Relaxed structures from a DFT study of these cases:
- a Ge dangling bond (backed by two Ge and one O) with added H near the interface of Al2O3 on Ge(001)
- a Ge dangling bond (backed by two Ge and one O) near the interface of Al2O3 on Ge(001)

They can include metastable forms and reference structures, such as a clean host or a free molecule. Learned potentials proposed many of the starting structures, and made any amorphous part.

A periodic cell (Al52Ge96H5O90, net moment 1 μB), relaxed in r2SCAN:
243
Lattice="11.3521 0 0 0 11.3521 0 0.9681 0.4424 29.8057" pbc="T T T"
O 8.523 8.751 0.073
Ge 5.011 10.6 0.377
Ge 2.069 1.965 0.494
Ge 4.404 4.234 0.467
Ge 7.485 1.427 0.672
Ge 10.584 4.885 0.704
Ge 1.073 6.537 0.798
Ge 7.458 7.45 0.821
Ge 9.879 9.71 0.868
Ge 3.361 0.338 1.871
Ge 5.977 2.937 1.904
Ge 0.277 3.014 1.857
Ge 3.072 5.729 1.94
Ge 5.788 8.799 1.913
Ge 8.845 5.856 2.086
Ge 0.239 8.469 2.064
Ge 8.764 0.061 2.179
Ge 1.76 10.133 3.188
Ge 4.459 7.258 3.307
Ge 10.28 1.559 3.366
Ge 1.746 4.268 3.413
Ge 7.337 4.414 3.356
Ge 4.637 1.605 3.495
Ge 7.28 10 3.486
Ge 10.181 7.231 3.613
Ge 0.371 0.14 4.747
Ge 3.076 8.696 4.734
Ge 8.794 2.972 4.766
Ge 0.307 5.707 4.818
Ge 5.924 5.859 4.761
Ge 5.978 0.133 4.896
Ge 3.151 2.949 4.887
Ge 8.716 8.65 4.914
Ge 4.553 4.435 6.244
Ge 10.208 4.356 6.242
Ge 1.719 7.185 6.164
Ge 4.519 10.048 6.231
Ge 10.187 10.135 6.171
Ge 1.722 1.529 6.278
Ge 7.419 1.566 6.268
Ge 7.332 7.2 6.29
Ge 11.303 8.335 7.348
Ge 5.969 2.993 7.648
Ge 3.191 0.158 7.666
Ge 8.832 0.155 7.695
Ge 0.276 2.959 7.668
Ge 3.124 5.825 7.667
Ge 8.77 5.753 7.663
Ge 5.934 8.657 7.676
H 0.931 9.336 8.353
Ge 4.582 1.576 9.11
Ge 10.236 1.57 9.12
Ge 1.702 4.393 9.087
Ge 7.384 4.36 9.101
Ge 4.533 7.241 9.089
Ge 10.139 7.156 9.137
Ge 7.379 10.077 9.09
Ge 1.901 10.263 9.29
Ge 6.012 0.167 10.545
Ge 3.088 2.942 10.515
Ge 8.799 2.963 10.537
Ge 5.979 5.825 10.463
Ge 11.653 5.802 10.544
Ge 8.769 8.654 10.533
Ge 11.655 0.205 10.567
Ge 3.148 8.624 10.556
Ge 4.554 4.399 11.825
Ge 4.54 10.09 11.909
Ge 10.223 10.11 11.896
Ge 7.437 1.563 12.025
Ge 10.248 4.345 11.959
Ge 7.341 7.215 11.961
Ge 1.687 7.272 11.987
Ge 1.691 1.563 12.053
Ge 5.93 3.045 13.31
Ge 3.169 5.779 13.266
Ge 8.817 5.777 13.322
Ge 5.877 8.663 13.331
Ge 11.618 8.768 13.366
Ge 3.136 11.434 13.404
Ge 8.946 11.513 13.43
Ge 11.539 2.883 13.493
Ge 7.357 10.089 14.624
Ge 4.648 1.496 14.73
Ge 1.798 4.325 14.661
Ge 10.184 7.299 14.685
Ge 7.45 4.32 14.781
Ge 4.466 7.208 14.771
Ge 1.641 10.156 14.931
Ge 10.119 1.626 15.174
Ge 11.751 5.88 15.845
Ge 6.441 0.493 15.992
Ge 6.257 6.054 15.992
Ge 8.559 8.571 16.037
Ge 3.105 2.792 16.107
Ge 2.764 8.355 16.167
Ge 7.926 2.468 16.382
Ge 0.565 0.437 16.578
O 7.467 7.232 16.679
O 1.47 7.066 16.841
H 11.021 5.188 17.008
O 1.768 1.907 17.094
O 6.375 3.137 17.38
O 9.11 9.49 17.389
H 5.917 11.521 17.379
O 3.573 9.127 17.476
O 3.581 3.548 17.649
O 5.771 5.847 17.721
O 8.701 2.32 18.065
O 11.713 10.993 18.095
O 6.475 9.15 18.193
Al 5.245 4.222 18.399
Al 6.598 7.345 18.546
Al 1.839 3.143 18.576
Al 0.988 6.755 18.603
Al 4.782 9.175 18.689
O 1.683 5.084 18.816
Al 7.047 2.411 18.986
O 11.408 3.053 18.984
Al 8.349 9.366 18.993
O 5.77 1.28 19.227
O 1.273 8.32 19.213
O 10.746 6.202 19.337
O 8.136 7.572 19.394
Al 11.697 9.774 19.395
Al 9.864 2.214 19.541
O 5.058 7.675 19.576
O 6.608 3.956 19.731
O 4.363 4.77 19.831
O 10.06 9.159 19.843
O 4.454 10.393 19.926
Al 11.197 4.573 20.04
O 7.702 10.653 20.046
O 2.49 3.003 20.227
Al 6.019 11.292 20.221
Al 2.707 4.918 20.339
Al 9.782 7.43 20.332
O 8.102 1.884 20.355
O 10.258 0.69 20.556
O 9.766 3.732 20.688
O 1.356 10.697 20.701
Al 5.623 4.421 21.138
O 2.956 6.568 21.088
Al 3.094 10.473 21.088
O 1.058 4.961 21.29
Al 4.525 7.492 21.267
Al 8.539 11.66 21.354
Al 8.406 3.114 21.615
Al 11.614 0.439 21.656
O 5.652 6.12 21.701
O 11.167 7.376 21.724
O 8.774 6.966 21.819
Al 2.723 2.384 21.875
Al 1.397 6.612 21.93
O 3.449 0.648 22.019
O 3.511 8.986 22.001
O 6.266 11.521 21.995
O 4.569 3.291 22.064
O 6.245 8.509 22.11
O 0.963 1.892 22.326
O 7.261 4.206 22.345
Al 7.072 6.973 22.284
O 8.815 1.664 22.581
O 8.499 10.332 22.68
Al 4.908 0.599 23.065
Al 10.036 7.098 23.058
Al 6.76 9.863 23.114
O 11.264 10.886 23.158
O 2.576 3.246 23.498
O 1.721 6.704 23.593
Al 4.297 3.456 23.813
Al 3.85 9.063 23.756
O 5.109 10.373 23.869
O 7.396 6.434 23.954
Al 9.754 10.244 23.979
Al 0.897 2.687 24.053
Al 7.114 4.578 24.105
O 10.383 5.779 24.231
O 10 8.45 24.181
O 4.832 1.826 24.317
Al 8.864 1.827 24.294
O 10.293 2.888 24.436
O 4.442 7.594 24.376
O 5.307 4.768 24.524
O 7.374 2.756 24.586
O 2.583 10.009 24.635
Al 1.044 10.908 24.559
Al 12.131 5.917 24.725
O 7.142 9.115 24.839
O 9.023 11.562 25.007
O 1.316 1.227 25.057
O 0.875 4.233 25.183
Al 9.936 4.396 25.397
Al 4.908 6.339 25.429
Al 7.651 7.463 25.373
O 11.215 10.062 25.587
O 8.158 4.71 25.681
Al 10.725 8.251 25.943
Al 5.174 1.467 26.059
O 12.021 6.971 26.144
O 6.578 11.728 26.192
Al 7.303 3.24 26.343
Al 6.424 9.969 26.275
O 9.052 7.633 26.413
Al 3.245 10.135 26.358
O 3.725 0.566 26.452
O 6.345 6.88 26.466
O 2.769 3.085 26.647
O 3.775 5.873 26.707
Al 8.393 11.675 26.749
Al 2.129 1.43 26.764
O 5.649 2.982 26.825
O 8.507 2.144 26.936
Al 0.92 3.83 26.958
O 2.762 8.497 26.958
O 4.881 9.59 26.956
O 10.457 4.048 27.052
O 1.697 10.958 27.226
Al 2.151 6.823 27.264
O 7.917 9.954 27.331
Al 11.268 10.567 27.439
O 11.944 2.16 27.498
Al 3.481 4.337 27.594
O 9.987 11.739 27.587
O 10.72 8.9 27.661
Al 10.147 2.272 27.772
O 1.788 5.077 27.863
Al 8.989 8.66 27.948
Al 6.405 6.817 28.271
Al 3.89 8.605 28.427
H 5.524 10.588 28.822
O 6.256 5.18 28.863
O 8.011 7.447 28.894
O 2.637 1.347 28.966
O 2.557 7.319 28.966
Al 2.145 11.029 28.994
H 10.962 5.08 29.135
O 5.259 7.783 29.066
O 3.969 3.772 29.343
O 11.779 10.794 29.308
O 9.628 2.607 29.44
O 3.307 9.908 29.457
O 7.336 0.752 29.635

A periodic cell (Al52Ge96H5O90, charge +1), relaxed in r2SCAN:
243
Lattice="11.3521 0 0 0 11.3521 0 0.9681 0.4424 29.8057" pbc="T T T"
O 8.516 8.756 0.081
Ge 5 10.588 0.385
Ge 2.055 1.965 0.51
Ge 4.393 4.236 0.471
Ge 7.474 1.431 0.668
Ge 10.582 4.889 0.698
Ge 1.066 6.548 0.793
Ge 7.454 7.452 0.818
Ge 9.873 9.717 0.863
Ge 3.351 0.332 1.875
Ge 5.973 2.943 1.902
Ge 0.285 3.048 1.89
Ge 3.072 5.751 1.933
Ge 5.805 8.807 1.934
Ge 8.844 5.862 2.082
Ge 0.235 8.479 2.056
Ge 8.765 0.073 2.171
Ge 1.751 10.135 3.191
Ge 4.46 7.265 3.309
Ge 10.273 1.571 3.361
Ge 1.747 4.322 3.436
Ge 7.336 4.42 3.352
Ge 4.632 1.606 3.484
Ge 7.306 10.01 3.5
Ge 10.182 7.24 3.603
Ge 0.357 0.151 4.743
Ge 3.076 8.696 4.735
Ge 8.796 2.988 4.764
Ge 5.929 5.867 4.76
Ge 5.98 0.141 4.89
Ge 3.159 2.972 4.872
Ge 0.309 5.754 4.852
Ge 8.736 8.652 4.928
Ge 1.722 1.554 6.245
Ge 4.552 4.446 6.237
Ge 10.212 4.372 6.239
Ge 1.701 7.255 6.211
Ge 4.521 10.049 6.215
Ge 10.205 10.132 6.187
Ge 7.409 1.579 6.254
Ge 7.338 7.208 6.29
Ge 3.185 0.165 7.632
Ge 5.974 3.008 7.649
Ge 11.546 8.628 7.581
Ge 8.83 0.174 7.672
Ge 0.275 2.966 7.658
Ge 3.115 5.84 7.656
Ge 8.803 5.79 7.663
Ge 5.942 8.672 7.671
Ge 1.469 10.292 8.825
Ge 4.573 1.574 9.101
Ge 10.212 1.595 9.109
Ge 1.704 4.395 9.076
Ge 7.42 4.368 9.087
Ge 4.597 7.185 9.069
Ge 10.195 7.225 9.109
Ge 7.395 10.081 9.077
H 2.29 9.186 9.734
Ge 6.033 0.18 10.52
Ge 11.622 0.195 10.521
Ge 3.096 2.948 10.504
Ge 8.8 2.975 10.537
Ge 6.023 5.794 10.471
Ge 11.649 5.805 10.522
Ge 8.776 8.648 10.523
Ge 3.337 8.412 10.746
Ge 4.573 4.382 11.824
Ge 4.565 10.131 11.913
Ge 10.225 10.097 11.883
Ge 1.704 1.533 12.003
Ge 7.449 1.562 12.022
Ge 10.255 4.348 11.95
Ge 1.673 7.197 12.043
Ge 7.358 7.21 11.958
Ge 5.941 3.032 13.316
Ge 3.193 5.733 13.299
Ge 8.837 5.78 13.329
Ge 5.891 8.662 13.328
Ge 11.627 8.769 13.363
Ge 3.132 11.436 13.412
Ge 8.965 11.512 13.422
Ge 11.556 2.859 13.457
Ge 7.377 10.09 14.618
Ge 4.66 1.486 14.737
Ge 1.802 4.284 14.665
Ge 10.201 7.301 14.693
Ge 7.454 4.326 14.775
Ge 4.475 7.207 14.77
Ge 1.636 10.152 14.932
Ge 10.124 1.637 15.157
Ge 11.769 5.87 15.841
Ge 6.457 0.484 15.996
Ge 6.269 6.06 15.995
Ge 8.57 8.57 16.042
Ge 3.115 2.773 16.121
Ge 2.768 8.354 16.165
Ge 7.908 2.486 16.389
Ge 0.561 0.447 16.58
O 7.483 7.23 16.671
O 1.496 7.05 16.83
H 11.032 5.184 17.003
O 1.773 1.898 17.1
O 6.371 3.14 17.37
O 9.105 9.507 17.384
H 5.951 11.535 17.397
O 3.583 9.134 17.459
O 3.586 3.545 17.649
O 5.777 5.851 17.718
O 8.698 2.324 18.056
O 11.705 10.992 18.084
O 6.471 9.146 18.184
Al 5.243 4.228 18.403
Al 1.834 3.145 18.583
Al 0.995 6.753 18.603
Al 6.593 7.348 18.56
Al 4.78 9.176 18.689
O 1.688 5.082 18.809
Al 7.044 2.408 18.987
O 11.403 3.055 18.979
Al 8.352 9.368 18.995
O 5.777 1.263 19.2
O 1.276 8.327 19.185
O 10.75 6.203 19.331
O 8.138 7.573 19.39
Al 11.697 9.776 19.392
Al 9.862 2.214 19.543
O 5.052 7.677 19.576
O 6.596 3.95 19.725
O 4.36 4.777 19.829
O 10.062 9.158 19.836
O 4.449 10.394 19.923
Al 11.192 4.574 20.04
O 7.699 10.65 20.046
O 2.489 3.004 20.227
Al 6.016 11.289 20.22
Al 2.705 4.92 20.342
Al 9.784 7.429 20.333
O 8.1 1.885 20.351
O 10.254 0.689 20.551
O 9.761 3.733 20.685
O 1.352 10.696 20.695
Al 5.619 4.422 21.141
O 2.95 6.572 21.085
Al 3.09 10.475 21.089
O 1.055 4.962 21.286
Al 4.521 7.495 21.27
Al 8.534 11.657 21.356
Al 8.404 3.113 21.617
Al 11.608 0.437 21.654
O 5.65 6.122 21.697
O 11.164 7.375 21.721
O 8.771 6.967 21.816
Al 2.716 2.383 21.876
Al 1.394 6.611 21.933
O 3.444 0.65 22.018
O 3.507 8.988 22
O 6.262 11.528 21.99
O 4.561 3.294 22.062
O 6.239 8.51 22.108
O 0.955 1.893 22.322
O 7.253 4.204 22.341
Al 7.068 6.975 22.284
O 8.812 1.663 22.579
O 8.492 10.331 22.68
Al 4.904 0.602 23.064
Al 10.032 7.097 23.058
Al 6.755 9.861 23.116
O 11.259 10.882 23.154
O 2.567 3.247 23.497
O 1.718 6.701 23.595
Al 4.289 3.458 23.812
Al 3.846 9.065 23.756
O 5.106 10.376 23.868
Al 0.888 2.689 24.05
O 7.39 6.434 23.953
Al 9.749 10.243 23.978
Al 7.108 4.578 24.103
O 10.378 5.779 24.232
O 9.996 8.449 24.18
O 4.823 1.828 24.317
Al 8.858 1.828 24.292
O 10.285 2.889 24.437
O 4.438 7.597 24.378
O 5.301 4.769 24.523
O 7.367 2.755 24.585
O 2.579 10.01 24.635
Al 1.038 10.904 24.554
Al 12.126 5.916 24.726
O 7.134 9.115 24.84
O 1.309 1.225 25.05
O 9.016 11.562 25.006
O 0.869 4.231 25.185
Al 9.929 4.397 25.399
Al 4.902 6.339 25.429
Al 7.644 7.462 25.373
O 11.21 10.061 25.585
O 8.151 4.711 25.681
Al 10.72 8.248 25.942
Al 5.165 1.47 26.059
O 12.017 6.969 26.147
O 6.569 11.73 26.192
Al 7.294 3.241 26.341
Al 6.416 9.971 26.274
O 9.045 7.631 26.412
Al 3.239 10.136 26.358
O 3.717 0.567 26.456
O 6.337 6.883 26.469
O 2.764 3.082 26.649
Al 2.117 1.429 26.746
O 3.772 5.871 26.71
Al 8.385 11.676 26.745
O 5.639 2.986 26.828
O 8.497 2.146 26.94
Al 0.915 3.83 26.96
O 2.758 8.498 26.961
O 4.875 9.595 26.968
O 10.451 4.049 27.056
O 1.69 10.96 27.226
Al 2.149 6.821 27.262
O 7.907 9.956 27.333
Al 11.259 10.568 27.432
O 11.938 2.157 27.492
Al 3.481 4.331 27.593
O 9.978 11.739 27.586
O 10.711 8.902 27.662
Al 10.14 2.271 27.767
O 1.787 5.073 27.87
Al 8.979 8.66 27.939
Al 6.394 6.822 28.273
Al 3.888 8.612 28.428
H 5.52 10.568 28.831
O 6.242 5.185 28.87
O 8.003 7.45 28.897
O 2.615 1.351 28.991
O 2.555 7.319 28.966
Al 2.135 11.031 28.99
H 10.958 5.06 29.135
O 5.253 7.788 29.079
O 11.77 10.796 29.305
O 9.624 2.603 29.442
O 3.961 3.765 29.363
O 3.296 9.911 29.464
O 7.312 0.756 29.651

A periodic cell (Al52Ge96H5O90, charge +1), relaxed in r2SCAN:
243
Lattice="11.3521 0 0 0 11.3521 0 0.9681 0.4424 29.8057" pbc="T T T"
O 8.529 8.74 0.085
Ge 5.019 10.569 0.398
Ge 2.071 1.949 0.513
Ge 4.41 4.22 0.459
Ge 7.497 1.413 0.673
Ge 10.596 4.863 0.71
Ge 1.085 6.523 0.799
Ge 7.468 7.434 0.817
Ge 9.887 9.695 0.861
Ge 3.362 0.314 1.887
Ge 5.991 2.933 1.908
Ge 0.303 3.028 1.913
Ge 3.092 5.717 1.956
Ge 5.83 8.792 1.952
Ge 8.861 5.844 2.092
Ge 0.262 8.463 2.062
Ge 8.797 0.055 2.192
Ge 1.743 10.134 3.198
Ge 4.478 7.246 3.304
Ge 10.293 1.557 3.385
Ge 7.349 4.405 3.354
Ge 4.629 1.621 3.481
Ge 1.756 4.3 3.462
Ge 7.336 9.996 3.51
Ge 10.195 7.236 3.601
Ge 3.07 8.675 4.721
Ge 0.397 0.157 4.801
Ge 8.812 2.977 4.791
Ge 5.943 5.85 4.771
Ge 5.994 0.154 4.877
Ge 3.137 2.915 4.943
Ge 0.323 5.748 4.878
Ge 8.771 8.645 4.965
Ge 4.564 10.009 6.134
Ge 4.552 4.436 6.231
Ge 1.706 7.254 6.23
Ge 10.247 10.119 6.224
Ge 7.419 1.569 6.27
Ge 10.248 4.342 6.254
Ge 7.377 7.167 6.29
Ge 1.821 1.425 6.376
Ge 5.956 8.639 7.648
Ge 8.841 0.16 7.697
Ge 0.327 2.924 7.679
Ge 5.987 3.03 7.655
Ge 3.135 5.844 7.669
Ge 8.835 5.766 7.689
Ge 0.253 8.653 7.65
Ge 3.477 11.143 8.025
H 4.458 10.19 8.904
Ge 10.22 1.597 9.118
Ge 4.594 1.655 9.134
Ge 1.687 4.424 9.08
Ge 7.401 4.399 9.102
Ge 10.199 7.241 9.104
Ge 4.519 7.281 9.081
Ge 1.616 10.038 9.114
Ge 7.355 10.093 9.071
Ge 11.632 0.166 10.511
Ge 3.083 2.995 10.527
Ge 11.636 5.836 10.546
Ge 5.971 5.854 10.462
Ge 3.059 8.646 10.527
Ge 8.766 8.674 10.526
Ge 6.008 0.204 10.564
Ge 8.789 2.982 10.552
Ge 4.569 4.421 11.835
Ge 10.25 4.359 11.944
Ge 7.341 7.233 11.944
Ge 4.496 10.098 11.858
Ge 10.217 10.119 11.893
Ge 1.693 1.529 11.989
Ge 7.452 1.559 12.037
Ge 1.702 7.254 11.994
Ge 5.942 3.05 13.319
Ge 3.176 5.775 13.291
Ge 8.825 5.797 13.325
Ge 5.859 8.686 13.309
Ge 11.618 8.766 13.358
Ge 3.136 11.439 13.406
Ge 8.956 11.515 13.449
Ge 11.558 2.873 13.455
Ge 7.344 10.099 14.614
Ge 4.649 1.502 14.729
Ge 1.796 4.311 14.656
Ge 10.187 7.316 14.69
Ge 7.457 4.339 14.77
Ge 4.47 7.227 14.76
Ge 1.627 10.158 14.913
Ge 10.137 1.64 15.144
Ge 11.755 5.885 15.841
Ge 6.433 0.489 15.999
Ge 6.264 6.07 15.997
Ge 8.553 8.585 16.04
Ge 3.109 2.795 16.114
Ge 2.762 8.366 16.171
Ge 7.9 2.484 16.398
Ge 0.572 0.451 16.586
O 7.474 7.24 16.675
O 1.488 7.062 16.831
H 11.026 5.197 17.007
O 1.774 1.906 17.099
O 6.377 3.142 17.373
O 9.097 9.514 17.383
H 5.924 11.545 17.399
O 3.569 9.143 17.473
O 3.587 3.551 17.651
O 5.774 5.854 17.72
O 8.699 2.319 18.061
O 11.704 11.002 18.092
O 6.467 9.151 18.188
Al 5.242 4.231 18.404
Al 1.836 3.149 18.583
Al 0.991 6.755 18.602
Al 6.59 7.352 18.561
Al 4.776 9.179 18.692
O 1.688 5.086 18.811
Al 7.046 2.409 18.994
O 11.405 3.057 18.981
Al 8.35 9.371 18.995
O 5.775 1.271 19.212
O 1.271 8.328 19.191
O 10.748 6.204 19.334
O 8.135 7.577 19.393
Al 11.695 9.778 19.394
Al 9.865 2.214 19.544
O 5.05 7.679 19.578
O 6.598 3.954 19.725
O 4.36 4.776 19.833
O 10.059 9.16 19.837
O 4.45 10.396 19.928
Al 11.192 4.575 20.042
O 7.699 10.652 20.048
O 2.489 3.006 20.229
Al 6.015 11.291 20.223
Al 2.705 4.923 20.343
Al 9.783 7.431 20.334
O 8.101 1.885 20.357
O 10.255 0.688 20.553
O 9.764 3.731 20.689
O 1.352 10.696 20.699
Al 5.62 4.419 21.142
O 2.953 6.573 21.09
Al 3.09 10.474 21.092
O 1.056 4.964 21.287
Al 4.525 7.494 21.273
Al 8.536 11.656 21.357
Al 8.409 3.11 21.622
Al 11.609 0.437 21.657
O 5.652 6.119 21.699
O 11.165 7.378 21.722
O 8.773 6.964 21.818
Al 2.718 2.383 21.876
Al 1.395 6.614 21.934
O 3.444 0.648 22.022
O 3.508 8.987 22.003
O 6.262 11.523 21.995
O 4.566 3.288 22.064
O 6.239 8.506 22.112
O 0.957 1.892 22.323
O 7.257 4.199 22.345
Al 7.071 6.971 22.286
O 8.816 1.659 22.582
O 8.494 10.328 22.681
Al 4.905 0.598 23.068
Al 10.036 7.093 23.058
Al 6.757 9.86 23.116
O 11.26 10.879 23.156
O 2.571 3.245 23.497
O 1.716 6.703 23.596
Al 4.293 3.454 23.813
Al 3.85 9.06 23.757
O 5.108 10.372 23.872
O 7.394 6.429 23.955
Al 9.751 10.238 23.979
Al 0.892 2.684 24.051
Al 7.112 4.572 24.106
O 10.382 5.774 24.235
O 9.998 8.444 24.182
O 4.826 1.824 24.321
Al 8.861 1.822 24.295
O 10.289 2.883 24.442
O 4.44 7.592 24.38
O 5.306 4.763 24.525
O 7.37 2.748 24.591
O 2.582 10 24.64
Al 1.042 10.897 24.553
Al 12.13 5.91 24.727
O 7.139 9.112 24.841
O 1.315 1.217 25.048
O 9.019 11.557 25.009
O 0.873 4.226 25.187
Al 9.934 4.392 25.403
Al 4.909 6.334 25.428
Al 7.65 7.459 25.371
O 11.215 10.054 25.586
O 8.155 4.704 25.685
Al 10.727 8.24 25.943
Al 5.167 1.464 26.061
O 12.024 6.959 26.152
O 6.572 11.726 26.199
Al 7.297 3.235 26.346
Al 6.419 9.965 26.275
O 9.051 7.624 26.412
Al 3.243 10.125 26.362
O 3.722 0.557 26.458
O 6.344 6.879 26.467
O 2.771 3.071 26.643
Al 2.122 1.419 26.743
O 3.782 5.861 26.71
Al 8.389 11.67 26.749
O 5.639 2.983 26.832
O 8.497 2.14 26.951
Al 0.923 3.822 26.961
O 2.762 8.488 26.971
O 4.88 9.584 26.968
O 10.458 4.041 27.059
O 1.695 10.952 27.227
Al 2.161 6.806 27.267
O 7.912 9.948 27.334
Al 11.264 10.561 27.431
O 11.945 2.148 27.489
Al 3.498 4.315 27.587
O 9.984 11.732 27.586
O 10.716 8.894 27.662
Al 10.148 2.264 27.766
O 1.801 5.059 27.872
Al 8.985 8.652 27.937
Al 6.403 6.816 28.269
Al 3.899 8.603 28.431
H 5.542 10.548 28.842
O 6.251 5.174 28.857
O 8.014 7.44 28.896
O 2.617 1.344 28.992
O 2.578 7.297 28.974
Al 2.143 11.022 28.99
H 10.977 5.026 29.146
O 5.268 7.783 29.08
O 11.777 10.784 29.306
O 9.64 2.589 29.445
O 3.977 3.748 29.36
O 3.305 9.903 29.463
O 7.341 0.728 29.667
